Relaxed surfaces of TiHgO3 (R-3c)

Miller indices refer to the conventional cell with roughly a = 5.4 Å, c = 13.6 Å. A slab's termination, or an adsorbate's site, needn't be the most stable one. Unless it was free, the lattice is the bulk crystal's, which may come from another functional.

A (11-26) slab (12 Hg, 36 O and 12 Ti atoms), relaxed in r2SCAN+rVV10 with the first 22 atoms held:
60
Lattice="7.6803 0 0 -3.7588 8.5134 0 0 0 25.0863" pbc="T T F"
Hg -1.676 7.738 10.812
Hg 2.164 7.738 10.812
O 3.73 3.342 11.101
O 4.357 0.652 11.533
O 2.164 5.619 11.533
Ti 0.244 5.194 11.678
Ti 4.084 5.194 11.678
O -0.11 1.224 11.822
O -1.676 4.77 11.822
O 4.439 7.046 12.254
Hg 2.164 2.651 12.543
Hg 6.004 2.651 12.543
O -0.029 6.769 12.832
O 2.164 0.532 13.264
O 0.599 4.078 13.264
Ti 0.244 0.108 13.409
Ti 4.084 0.108 13.409
O 3.811 4.651 13.553
O 2.246 8.197 13.553
O 4.439 1.96 13.985
Hg -1.595 6.078 14.274
Hg 2.246 6.078 14.274
O -2.757 6.861 7.313
Hg 1.965 0.657 7.546
O -0.571 4.935 7.453
O -0.09 8.054 7.611
Hg 5.466 3.903 7.921
O 0.573 2.097 8.041
O 1.999 6.042 8.026
Ti 0.152 6.406 8.203
O 3.805 2.79 8.32
Hg 1.761 3.895 8.26
Ti 3.749 6.738 8.525
O 3.703 8.367 9.399
O 5.905 2.03 9.781
O 4.381 5.635 9.838
Ti 0.035 1.885 9.946
Ti 3.973 1.933 10.041
O -0.085 6.366 10.048
O 2.187 1.285 10.069
O 0.476 3.606 10.505
O 0.012 1.697 14.582
Ti 4.195 3.369 15.045
O -1.698 4.017 15.017
O -3.185 7.449 15.038
Ti 0.453 3.417 15.141
O 0.029 8.181 15.248
O 2.264 3.273 15.305
O 0.707 5.449 15.688
Ti 0.661 7.077 16.562
Hg 6.407 1.407 16.826
O 4.364 2.513 16.766
Ti 4.258 7.409 16.883
O -0.085 3.205 17.045
O 2.41 7.774 17.061
Hg 2.702 1.399 17.166
Hg -1.477 4.645 17.54
O 4.5 5.762 17.476
O 1.059 0.367 17.633
O -0.514 6.954 17.773

A (11-26) slab (12 Hg, 36 O and 12 Ti atoms), relaxed in r2SCAN+rVV10 with the first 25 atoms held:
60
Lattice="7.6803 0 0 -3.7588 8.5134 0 0 0 25.5184" pbc="T T F"
O 3.73 8.429 10.812
O 5.923 2.192 11.244
O 4.357 5.738 11.244
Ti 0.163 1.767 11.389
Ti 4.003 1.767 11.389
O 2.083 1.343 11.533
O -0.11 6.31 11.533
O 0.517 3.619 11.965
Hg -1.676 7.738 12.254
Hg 2.164 7.738 12.254
O 3.73 3.342 12.543
O 4.357 0.652 12.975
O 2.164 5.619 12.975
Ti 0.244 5.194 13.12
Ti 4.084 5.194 13.12
O -0.11 1.224 13.264
O -1.676 4.77 13.264
O 4.439 7.046 13.696
Hg 2.164 2.651 13.985
Hg 6.004 2.651 13.985
O -0.029 6.769 14.274
O 2.164 0.532 14.706
O 0.599 4.078 14.706
Ti 0.244 0.108 14.851
Ti 4.084 0.108 14.851
O 3.907 1.669 7.472
O 1.965 3.649 7.533
O 6.2 3.196 7.614
Hg 5.696 0.746 7.891
Ti 3.709 3.54 8.06
O 3.625 8.157 8.081
Ti 0.14 3.55 8.218
O 4.176 5.264 8.487
Hg 2.156 0.88 8.602
O -0.147 5.086 9.136
Ti 4.006 6.988 9.404
O -1.723 7.323 9.356
O 0.496 2.289 9.506
O 2.014 6.562 9.714
O 3.58 2.963 9.822
Ti 0.174 6.928 9.86
O 4.204 0.23 10.199
Hg -1.86 4.316 10.458
Hg 2.144 4.506 10.624
O 6.05 0.014 15.069
O 3.928 4.734 15.057
O 4.316 2.082 15.291
Hg -1.508 6.235 15.978
Ti 4.147 3.482 16.435
O 4.355 7.448 16.435
Ti 0.465 3.893 16.496
O 0.32 1.709 16.593
O -1.486 4.031 16.632
O 0.012 8.185 16.642
Hg 2.539 6.479 16.659
O 2.327 3.428 16.871
O 0.805 5.538 17.13
Hg 2.34 1.06 17.337
Hg 6.157 1.553 17.518
O 4.373 2.313 18.027

A (01-15) slab (10 Hg, 30 O and 10 Ti atoms), relaxed in r2SCAN+rVV10 with the first 17 atoms held:
50
Lattice="5.373 0 0 2.6865 8.9799 0 0 0 26.2336" pbc="T T F"
O 3.806 4.329 11.065
Ti 2.686 5.904 11.455
O 6.94 7.48 11.846
Hg 2.686 2.655 12.042
O 5.821 2.655 12.042
O 4.254 6.809 12.238
Ti 5.373 8.385 12.628
O 3.806 0.981 13.019
O 2.238 5.135 13.215
Hg 5.373 5.135 13.215
O 1.119 0.31 13.41
Ti 5.373 1.886 13.801
O 4.254 3.462 14.192
Hg 2.686 7.616 14.388
O 5.821 7.616 14.388
O 1.567 2.791 14.583
Ti 2.686 4.366 14.974
O 2.723 6.173 7.031
O 3.145 2.151 7.309
Hg 2.922 4.177 7.324
Hg 5.082 1.519 7.46
O 1.145 0.098 7.947
Ti 2.728 7.539 8.205
O 5.055 4.314 8.533
O 6.38 8.184 8.521
Hg 5.537 6.291 8.709
Ti 2.553 1.101 9.214
O 1.435 2.436 9.466
O 3.195 6.774 9.72
O 4.176 1.804 9.857
Ti 5.387 3.613 10.276
O 6.541 4.977 10.703
O 2.188 0.188 10.818
Hg 5.317 0.25 10.97
O 3.886 5.958 15.333
Hg 2.585 1.035 15.488
O 4.892 0.978 15.581
O 6.658 5.365 15.771
Ti 5.323 6.732 16.22
O 3.237 3.434 16.613
O 4.35 8.44 16.733
Ti 5.327 0.349 17.219
O 7.187 7.664 17.311
Hg 5.545 3.859 17.626
O 1.128 1.995 17.798
O 4.991 5.835 17.803
Ti 2.846 2.644 18.171
O 4.058 1.288 18.301
Hg 2.526 5.948 18.256
O 2.84 4.134 19.206

A (10-14) slab (8 Hg, 24 O and 8 Ti atoms), relaxed in r2SCAN+rVV10 with the first 16 atoms held:
40
Lattice="5.373 0 0 0 7.6803 0 0 0 25.2134" pbc="T T F"
Ti 0 0 11.235
Hg 2.686 1.92 11.235
O 4.925 1.92 11.235
Ti 0 3.84 11.235
O 0.448 5.76 11.235
Hg 2.686 5.76 11.235
O 1.567 3.486 12.378
O 3.806 7.326 12.378
O 1.119 0.273 12.836
O 4.254 4.113 12.836
Hg 0 1.839 13.978
O 3.135 1.839 13.978
Ti 2.686 3.759 13.978
Hg 0 5.679 13.978
O 2.238 5.679 13.978
Ti 2.686 7.599 13.978
O 0.889 0.093 7.54
O 4.484 3.934 7.54
Hg 0.012 2.007 7.764
Hg 5.361 5.847 7.764
O 2.876 1.891 8.224
O 2.497 5.731 8.224
Ti 2.588 0.109 8.671
Ti 2.785 3.949 8.671
O 1.194 3.607 9.629
O 4.179 7.447 9.629
O 1.576 0.322 10.163
O 3.796 4.162 10.163
O 1.11 3.437 15.051
O 4.263 7.277 15.051
O 1.492 0.152 15.585
O 3.881 3.992 15.585
Ti 0.098 3.65 16.543
Ti 5.275 7.49 16.543
O 5.184 1.868 16.989
O 0.189 5.708 16.989
Hg 2.675 1.752 17.449
Hg 2.698 5.592 17.449
O 1.797 3.665 17.673
O 3.576 7.506 17.673

A (01-15) slab (16 Hg, 48 O and 16 Ti atoms), relaxed in r2SCAN+rVV10 with the first 30 atoms held:
80
Lattice="5.373 0 0 2.6865 8.9799 0 0 0 33.2712" pbc="T T F"
O 2.238 5.135 13.215
Hg 5.373 5.135 13.215
O 1.119 0.31 13.41
Ti 5.373 1.886 13.801
O 4.254 3.462 14.192
Hg 2.686 7.616 14.388
O 5.821 7.616 14.388
O 1.567 2.791 14.583
Ti 2.686 4.366 14.974
O 3.806 5.942 15.365
Hg 2.686 1.117 15.561
O 4.925 1.117 15.561
O 6.492 5.271 15.756
Ti 5.373 6.847 16.147
O 4.254 8.423 16.538
O 3.135 3.598 16.733
Hg 5.373 3.598 16.733
O 6.94 7.752 16.929
Ti 5.373 0.348 17.32
O 1.119 1.924 17.711
Hg 2.686 6.078 17.906
O 4.925 6.078 17.906
O 3.806 1.253 18.102
Ti 2.686 2.829 18.493
O 1.567 4.404 18.884
O 3.135 8.559 19.079
Hg 5.373 8.559 19.079
O 4.254 3.734 19.275
Ti 5.373 5.309 19.666
O 6.492 6.885 20.057
O 2.723 6.155 7.068
O 3.153 2.131 7.305
Hg 2.926 4.156 7.339
Hg 5.085 1.493 7.461
O 1.153 0.081 7.95
Ti 2.737 7.528 8.233
O 6.389 8.18 8.538
O 5.051 4.316 8.556
Hg 5.538 6.291 8.725
Ti 2.559 1.082 9.226
O 1.431 2.42 9.46
O 3.208 6.777 9.755
O 4.17 1.818 9.867
Ti 5.392 3.58 10.277
O 6.573 4.957 10.699
O 2.185 0.155 10.803
Hg 5.319 0.274 11.02
O 3.854 4.353 11.11
Ti 2.667 5.876 11.465
O 6.936 7.468 11.845
O 5.835 2.639 12.033
Hg 2.686 2.669 12.057
O 4.237 6.818 12.284
Ti 5.362 8.3 12.604
O 3.803 0.978 12.992
O 2.228 2.055 20.241
Hg 5.363 2.113 20.323
O 3.816 6.198 20.461
Ti 2.649 7.913 20.804
O 4.242 0.374 21.15
Hg 2.664 4.522 21.4
O 5.843 4.595 21.5
O 4.219 8.699 21.624
Ti 2.587 1.333 22.036
O 3.878 2.882 22.367
Hg 5.257 6.926 22.447
O 2.18 6.918 22.625
O 1.253 2.277 22.812
Ti 5.251 3.759 23.301
O 3.231 0.356 23.607
O 4.301 5.374 23.796
Ti 2.58 6.292 24.243
O 1.745 4.603 24.317
Hg 5.499 0.805 24.652
O 4.965 2.784 24.838
O 3.771 7.92 24.809
Ti 5.49 8.564 25.169
Hg 2.472 2.902 25.272
O 6.694 7.209 25.339
O 2.803 1.081 26.198
